Relaxed surfaces of W3SO12 (P21/c)

Miller indices refer to the conventional cell with roughly a = 14.4 Å, b = 7.3 Å, c = 7.8 Å, beta = 95.5°. A slab's termination, or an adsorbate's site, needn't be the most stable one. Unless it was free, the lattice is the bulk crystal's, which may come from another functional.

A (100) slab (48 O, 4 S and 12 W atoms), relaxed in r2SCAN+rVV10:
64
Lattice="7.293 0 0 0 7.7951 0 0 0 29.8339" pbc="T T F"
O 3.644 0.382 7.351
O 0.003 4.28 7.351
S 3.668 1.028 8.603
S 7.271 4.925 8.603
O 3.712 2.443 8.745
O 7.228 6.34 8.745
O 4.863 0.413 9.436
O 2.443 0.49 9.448
O 6.077 4.311 9.436
O 1.203 4.388 9.448
O 7.262 0.67 10.788
O 3.677 4.568 10.788
W 1.73 0.752 11.222
O 1.997 2.483 11.221
W 1.916 4.65 11.222
O 1.649 6.381 11.221
W 5.386 0.201 11.275
O 5.291 2.368 11.275
W 5.554 4.099 11.275
O 5.649 6.266 11.275
O 3.627 0.276 11.712
O 0.019 4.174 11.712
O 5.871 0.487 13.089
O 1.429 0.583 13.068
O 5.069 4.385 13.089
O 2.218 4.481 13.068
O 3.68 0.846 14.524
O 7.26 4.744 14.524
W 5.539 0.303 14.935
W 1.892 0.878 14.899
O 5.716 2.479 14.944
O 1.577 2.599 14.89
W 5.401 4.2 14.935
W 1.754 4.775 14.899
O 5.223 6.377 14.944
O 2.07 6.496 14.89
O 0.033 0.334 15.31
O 3.613 4.231 15.31
O 2.224 0.693 16.745
O 1.422 4.59 16.745
O 5.075 0.597 16.766
O 5.864 4.495 16.766
O 7.274 0.904 18.122
O 3.666 4.802 18.122
W 5.377 0.428 18.611
W 1.739 0.979 18.559
O 5.296 2.594 18.613
O 2.002 2.71 18.559
W 5.563 4.326 18.611
W 1.907 4.876 18.559
O 5.644 6.492 18.613
O 1.644 6.607 18.559
O 3.616 0.51 19.046
O 0.031 4.408 19.046
O 6.09 0.69 20.386
O 1.216 0.767 20.397
O 4.85 4.588 20.386
O 2.43 4.665 20.397
O 3.581 2.635 21.089
O 0.065 6.532 21.089
S 0.022 0.152 21.231
S 3.625 4.05 21.231
O 7.29 0.798 22.483
O 3.649 4.696 22.483

A (100) slab (96 O, 8 S and 24 W atoms), relaxed in r2SCAN+rVV10 with the first 76 atoms held:
128
Lattice="7.293 0 0 0 7.7951 0 0 0 44.173" pbc="T T F"
O 3.679 0.781 14.549
O 7.26 4.679 14.549
W 5.547 0.3 14.943
W 1.901 0.88 14.891
O 5.644 2.48 14.949
O 1.649 2.598 14.884
W 5.392 4.198 14.943
W 1.746 4.777 14.891
O 5.296 6.378 14.949
O 1.997 6.495 14.884
O 0.033 0.399 15.285
O 3.614 4.296 15.285
O 2.199 0.682 16.735
O 1.447 4.579 16.735
O 5.101 0.577 16.768
O 5.838 4.474 16.768
O 7.276 0.766 18.126
O 3.663 4.663 18.126
W 1.723 0.941 18.544
O 1.893 2.666 18.543
W 1.924 4.839 18.544
O 1.753 6.564 18.543
W 5.361 0.382 18.611
O 5.396 2.555 18.612
W 5.578 4.28 18.611
O 5.544 6.452 18.612
O 3.615 0.546 18.995
O 0.032 4.443 18.995
O 6.099 0.628 20.38
O 1.212 0.709 20.389
O 4.84 4.526 20.38
O 2.435 4.606 20.389
O 3.57 2.53 20.859
O 0.076 6.428 20.859
S 0.031 0.018 21.136
S 3.615 3.916 21.136
O 7.284 3.231 21.709
O 3.655 7.129 21.709
O 0.009 0.488 22.464
O 3.638 4.386 22.464
S 7.262 3.701 23.037
S 3.678 7.599 23.037
O 3.723 1.189 23.314
O 7.217 5.086 23.314
O 6.081 3.011 23.784
O 1.194 3.091 23.793
O 4.858 6.908 23.784
O 2.453 6.988 23.793
O 3.678 3.173 25.178
O 7.261 7.071 25.178
O 5.4 1.053 25.63
O 1.897 1.164 25.561
W 5.57 2.778 25.629
W 1.932 3.337 25.562
O 5.54 4.95 25.63
O 1.749 5.062 25.561
W 5.369 6.675 25.629
W 1.715 7.234 25.562
O 0.017 2.953 26.047
O 3.63 6.851 26.047
O 5.094 3.037 27.438
O 2.192 3.142 27.405
O 5.846 6.935 27.438
O 1.455 7.04 27.405
O 7.26 3.32 28.888
O 3.679 7.218 28.888
O 1.649 1.239 29.224
W 1.746 3.419 29.23
O 1.997 5.136 29.224
W 1.901 7.316 29.23
O 5.644 1.122 29.289
W 5.392 2.839 29.282
O 5.296 5.019 29.289
W 5.547 6.737 29.282
O 3.614 2.938 29.624
O 0.033 6.835 29.624
O 3.651 0.392 7.345
O 7.289 4.29 7.345
S 3.675 1.039 8.596
S 7.265 4.937 8.596
O 3.716 2.454 8.736
O 7.224 6.352 8.736
O 4.864 0.426 9.433
O 2.444 0.503 9.44
O 6.075 4.323 9.433
O 1.202 4.4 9.44
O 7.262 0.687 10.785
O 3.678 4.584 10.785
W 1.732 0.768 11.211
O 2 2.499 11.21
W 1.915 4.666 11.211
O 1.646 6.396 11.21
W 5.386 0.216 11.275
O 5.288 2.383 11.272
W 5.553 4.113 11.275
O 5.651 6.28 11.272
O 3.625 0.287 11.705
O 0.021 4.185 11.705
O 5.86 0.5 13.088
O 1.436 0.598 13.06
O 5.079 4.398 13.088
O 2.21 4.496 13.06
O 5.857 3.121 31.113
O 1.433 3.219 31.085
O 5.083 7.018 31.113
O 2.214 7.116 31.085
O 3.668 3.432 32.468
O 7.272 7.329 32.468
O 2.005 1.336 32.901
W 1.907 3.503 32.898
O 1.642 5.234 32.901
W 1.74 7.401 32.898
O 5.293 1.22 32.963
W 5.561 2.951 32.962
O 5.647 5.118 32.963
W 5.378 6.848 32.962
O 0.031 3.032 33.388
O 3.615 6.93 33.388
O 4.849 3.216 34.733
O 2.429 3.293 34.74
O 6.091 7.114 34.733
O 1.218 7.191 34.74
O 3.577 1.265 35.437
O 0.07 5.162 35.437
S 3.618 2.68 35.577
S 0.028 6.578 35.577
O 3.642 3.327 36.828
O 0.004 7.224 36.828
